Relaxed structures: P63/mmc Zr(10-10) on P63/mmc Mg(10-10)

5 cells of Zr(10-10) on 5 of Mg(10-10), with [2-423] along [2-423]; the film is strained by +0.1% and −1.1% in the plane and +0.7% along its normal. The learned potential PET-MAD placed the film on the substrate, for up to three pairs of terminations. DFT then relaxed up to 6 Å on each side of the interface, with the rest of the substrate held and the rest of the film rigid, and the same atoms of each slab alone.

The interface (Mg50Zr50), relaxed in r2SCAN+rVV10:
100
Lattice="-6.2835 5.2365 0 -9.4253 -5.2365 0 0 0 40.32" pbc="T T F"
Mg -12.571 -1.312 7.269
Mg -9.429 -1.312 7.269
Mg -6.287 -1.312 7.269
Mg -3.146 -1.312 7.269
Mg -6.287 3.925 7.269
Mg -7.858 -3.93 8.033
Mg -11 1.307 8.033
Mg -7.858 1.307 8.033
Mg -4.717 1.307 8.033
Mg -1.575 1.307 8.033
Mg -10.999 -1.31 9.96
Mg -7.857 -1.31 9.96
Mg -4.716 -1.31 9.96
Mg -7.857 3.927 9.96
Mg -4.716 3.927 9.96
Mg -9.427 -3.927 10.812
Mg -12.569 1.31 10.812
Mg -9.427 1.31 10.812
Mg -6.285 1.31 10.812
Mg -3.144 1.31 10.812
Mg -12.567 -1.309 12.666
Mg -9.425 -1.309 12.666
Mg -6.284 -1.309 12.666
Mg -3.142 -1.309 12.666
Mg -6.283 3.927 12.666
Mg -7.854 -3.927 13.573
Mg -10.996 1.309 13.573
Mg -7.854 1.309 13.573
Mg -4.713 1.309 13.573
Mg -1.571 1.309 13.573
Mg -7.791 -1.413 15.414
Mg -14.215 -1.242 15.431
Mg -10.937 -1.345 15.5
Mg -7.914 4.006 15.537
Mg -4.699 -1.279 15.834
Mg -12.441 1.172 16.136
Mg -3.248 1.517 16.056
Mg -9.424 1.185 16.209
Mg -6.302 1.385 16.29
Mg -9.46 -3.938 16.462
Mg -12.72 -1.455 18.193
Mg -7.699 -0.464 18.323
Mg -8.27 2.716 18.414
Mg -2.521 0.471 18.536
Mg -7.263 -3.531 18.654
Mg -9.961 -2.452 19.248
Mg -4.881 -1.522 19.216
Mg -10.576 0.639 19.179
Mg -6.088 4.702 19.217
Mg -5.407 1.588 19.256
Zr -13.006 -0.035 21.142
Zr -8.012 1.095 21.129
Zr -2.988 2.201 21.149
Zr -7.387 -1.926 21.205
Zr -2.355 -1.025 21.193
Zr -9.561 -4.123 21.96
Zr -10.211 -0.974 22.04
Zr -5.169 0.077 22.045
Zr -10.849 2.148 22.024
Zr -5.806 3.197 22.034
Zr -7.07 -3.615 23.88
Zr -12.721 -1.512 23.914
Zr -7.691 -0.44 23.911
Zr -2.65 0.597 23.886
Zr -8.33 2.669 23.901
Zr -9.882 -2.557 24.817
Zr -4.867 -1.506 24.823
Zr -10.529 0.593 24.836
Zr -5.488 1.634 24.839
Zr -6.126 4.781 24.819
Zr -7.377 -2.034 26.673
Zr -2.35 -0.987 26.673
Zr -13.032 0.061 26.673
Zr -8.005 1.108 26.673
Zr -2.979 2.155 26.673
Zr -9.579 -4.122 27.646
Zr -10.207 -0.98 27.646
Zr -5.181 0.067 27.646
Zr -10.836 2.162 27.646
Zr -5.809 3.209 27.646
Zr -7.068 -3.608 29.473
Zr -12.723 -1.513 29.473
Zr -7.696 -0.466 29.473
Zr -2.669 0.581 29.473
Zr -8.325 2.676 29.473
Zr -9.898 -2.558 30.432
Zr -4.871 -1.51 30.432
Zr -10.526 0.584 30.432
Zr -5.499 1.631 30.432
Zr -6.128 4.773 30.432
Zr -7.378 -2.046 32.204
Zr -2.351 -0.998 32.204
Zr -13.033 0.049 32.204
Zr -8.006 1.096 32.204
Zr -2.979 2.144 32.204
Zr -9.585 -4.132 33.142
Zr -10.214 -0.991 33.142
Zr -5.187 0.057 33.142
Zr -10.842 2.151 33.142
Zr -5.815 3.199 33.142

The strained slab of P63/mmc Zr(10-10) alone (Zr50), relaxed in r2SCAN+rVV10:
50
Lattice="-6.2835 5.2365 0 -9.4253 -5.2365 0 0 0 25.6" pbc="T T F"
Zr -7.389 -2.031 6.833
Zr -2.36 -0.984 6.838
Zr -13.038 0.055 6.835
Zr -8.008 1.103 6.834
Zr -2.985 2.154 6.829
Zr -9.583 -4.125 7.721
Zr -10.212 -0.987 7.718
Zr -5.184 0.062 7.718
Zr -10.839 2.156 7.722
Zr -5.811 3.201 7.721
Zr -7.066 -3.603 9.52
Zr -12.72 -1.512 9.521
Zr -7.694 -0.463 9.523
Zr -2.668 0.586 9.522
Zr -8.322 2.678 9.521
Zr -9.891 -2.555 10.501
Zr -4.863 -1.508 10.5
Zr -10.521 0.588 10.5
Zr -5.494 1.635 10.501
Zr -6.122 4.777 10.498
Zr -7.373 -2.036 12.325
Zr -2.347 -0.989 12.325
Zr -13.029 0.059 12.325
Zr -8.002 1.106 12.325
Zr -2.975 2.153 12.325
Zr -9.576 -4.124 13.299
Zr -10.204 -0.982 13.299
Zr -5.177 0.065 13.299
Zr -10.832 2.16 13.299
Zr -5.806 3.207 13.299
Zr -7.064 -3.61 15.125
Zr -12.719 -1.515 15.125
Zr -7.693 -0.468 15.125
Zr -2.666 0.579 15.125
Zr -8.321 2.674 15.125
Zr -9.894 -2.56 16.084
Zr -4.867 -1.512 16.084
Zr -10.523 0.582 16.084
Zr -5.496 1.63 16.084
Zr -6.124 4.771 16.084
Zr -7.374 -2.047 17.856
Zr -2.347 -1 17.856
Zr -13.029 0.047 17.856
Zr -8.002 1.094 17.856
Zr -2.976 2.142 17.856
Zr -9.582 -4.134 18.794
Zr -10.21 -0.992 18.794
Zr -5.183 0.055 18.794
Zr -10.838 2.149 18.794
Zr -5.812 3.197 18.794
